Relaxed structures from a DFT study of Al on Ga's site next to a vacancy of Ga in InGaZnO4 (P2/m); Ga and Zn ordered in rows

They can include metastable forms, forms that only their symmetry keeps from distorting, and reference structures, such as a clean host or a free molecule. Many lattices were held, and may come from another functional. Learned potentials proposed many of the starting structures, and made any amorphous part.

A supercell with the defect (1 Al, 22 Ga, 24 In, 96 O and 24 Zn atoms, charge -3), relaxed in r2SCAN:
167
Lattice="-6.6269 -7.6318 8.5523 -6.6422 7.5823 -8.6074 -3.3892 -9.5682 -8.6349" pbc="T T T"
Zn -10.009 -1.965 -17.105
O -9.964 -2.229 -15.129
Ga -8.355 -2.941 -14.744
O -13.319 -5.782 -12.839
O -6.7 -5.777 -12.789
O -8.347 -2.932 -12.798
O -9.993 -5.753 -12.719
O -11.66 -2.923 -12.691
O -10.011 -0.079 -12.663
O -8.311 2.813 -12.691
In -11.669 -4.822 -11.693
In -8.36 -4.813 -11.678
In -6.695 -1.959 -11.673
In -10.01 -1.935 -11.705
In -8.387 0.873 -11.715
O -11.661 -6.734 -10.697
O -6.731 -3.86 -10.656
O -8.392 -6.704 -10.55
O -5.162 -6.662 -10.553
O -8.326 -1.042 -10.622
O -10.008 -3.853 -10.546
Zn -11.687 -6.755 -8.701
Zn -6.696 -3.841 -8.684
Zn -8.353 -0.994 -8.673
Ga -6.747 -9.606 -8.615
Ga -8.367 -6.744 -8.595
Ga -10.026 -3.876 -8.608
Ga -5.029 -0.976 -8.582
Ga -6.69 1.864 -8.601
O -13.324 -7.798 -8.536
O -6.793 -7.746 -8.471
Ga -14.977 -6.746 -8.538
Zn -5.003 -6.702 -8.451
O -8.4 -4.842 -8.4
O -10.062 -1.988 -8.373
O -6.713 3.743 -8.399
O -9.979 -7.678 -8.332
O -11.632 -4.809 -8.319
O -4.985 -4.658 -8.302
O -6.636 -1.896 -8.271
O -8.301 0.948 -8.269
O -14.827 -6.667 -6.668
O -13.364 -9.664 -6.496
O -6.752 -9.607 -6.461
O -8.409 -6.756 -6.476
O -5.254 -6.45 -6.476
O -10.041 -3.906 -6.461
O -8.359 4.684 -6.454
O -11.606 -6.718 -6.372
O -3.48 -3.866 -6.378
O -13.262 -3.831 -6.357
O -11.69 -1.004 -6.432
O -5.047 -0.976 -6.426
O -6.694 1.859 -6.442
O -9.967 -9.561 -6.348
O -6.591 -3.785 -6.318
O -8.279 -0.954 -6.334
O -9.949 1.878 -6.309
O -4.883 4.724 -6.33
Ga -8.349 -10.534 -6.164
Ga -10.002 -7.675 -6.169
Ga -11.665 -4.835 -6.18
Al -5.042 -4.757 -6.169
Ga -6.652 -1.917 -6.153
Zn -11.672 -10.568 -6.105
Zn -5.021 -10.491 -6.064
Zn -13.368 -7.72 -6.112
Zn -6.639 -7.659 -6.072
Zn -8.294 -4.818 -6.108
Zn -9.992 -1.962 -6.088
Zn -3.344 -1.938 -6.053
Ga -8.309 0.937 -6.146
Zn -6.631 3.816 -6.065
Zn -4.983 0.956 -6.041
O -5.023 -4.765 -4.27
O -8.344 -10.531 -4.222
O -10 -7.673 -4.222
O -11.651 -4.836 -4.236
O -13.292 -1.965 -4.21
O -6.655 -1.923 -4.21
O -8.291 0.931 -4.21
O -11.649 -10.541 -4.12
O -13.285 -7.687 -4.124
O -6.682 -7.665 -4.088
O -8.306 -4.803 -4.118
O -9.965 -1.945 -4.108
O -3.306 -1.893 -4.07
O -4.954 0.969 -4.064
O -9.991 -13.444 -4.002
O -11.651 0.946 -3.978
In -4.988 -6.702 -3.156
In -11.668 -12.449 -3.068
In -8.334 -12.419 -3.077
In -10.002 -9.572 -3.126
In -6.674 -9.559 -3.071
In -11.664 -6.728 -3.109
In -8.324 -6.716 -3.083
In -13.312 -3.882 -3.116
In -9.979 -3.869 -3.119
In -6.649 -3.858 -3.113
In -3.356 -3.834 -3.113
In -8.301 -0.996 -3.109
In -4.99 -0.968 -3.081
In -9.938 1.877 -3.054
In -6.63 1.893 -3.069
In -11.63 -1.009 -3.035
In -1.67 -0.967 -2.99
In -3.314 1.902 -2.976
O -6.687 -11.46 -2.066
O -8.371 -8.635 -2.076
O -10.009 -5.783 -2.095
O -11.647 -2.975 -2.098
O -5.027 -2.888 -2.079
O -6.665 -0.039 -2.072
O -10.007 -11.431 -1.998
O -11.645 -8.626 -1.969
O -13.323 -5.794 -1.985
O -6.643 -5.753 -1.983
O -3.391 -5.691 -2.046
O -8.305 -2.912 -1.977
O -9.9 -0.065 -1.997
O -8.183 -14.234 -1.944
O -5.058 -8.617 -1.909
O -1.697 -2.908 -1.929
O -3.373 -0.034 -1.929
O -9.929 -15.238 -0.266
Zn -6.704 -11.461 -0.077
Ga -10.017 -11.433 -0.058
Zn -8.324 -8.594 -0.096
Zn -9.953 -5.773 -0.106
Zn -3.369 -5.725 -0.088
Zn -11.605 -2.932 -0.105
Zn -5.007 -2.897 -0.098
Zn -6.638 -0.03 -0.093
Ga -5.037 -8.592 0.006
Ga -6.664 -5.765 -0.028
Ga -8.291 -2.929 -0.027
Ga -1.702 -2.87 0.022
Ga -9.921 -0.078 -0.04
O -8.426 -12.362 0.113
O -1.777 -1.01 0.149
O -10.034 -9.554 0.2
O -11.687 -6.721 0.163
O -8.26 -6.675 0.245
O -5.057 -6.715 0.206
O -6.689 -3.893 0.164
O -8.307 -1.056 0.193
O -11.478 -1.025 0.163
O -6.638 -9.519 0.332
O -9.888 -3.85 0.282
O -3.315 -3.802 0.337
O -4.964 -0.977 0.332
O -6.698 -5.771 2.156
O -8.295 -2.945 2.164
O -8.261 -8.546 2.273
O -9.873 -5.738 2.255
O -4.954 -2.859 2.303
Zn -8.396 -12.454 2.483
Ga -6.648 -9.539 2.459
Ga -9.908 -3.853 2.464
Ga -3.317 -3.81 2.471
Ga -8.272 -6.687 2.576
Zn -5.015 -6.671 2.656
Zn -6.625 -3.872 2.661
O -8.276 -6.673 4.491
In -6.601 -5.709 5.946
O -6.658 -7.76 6.611
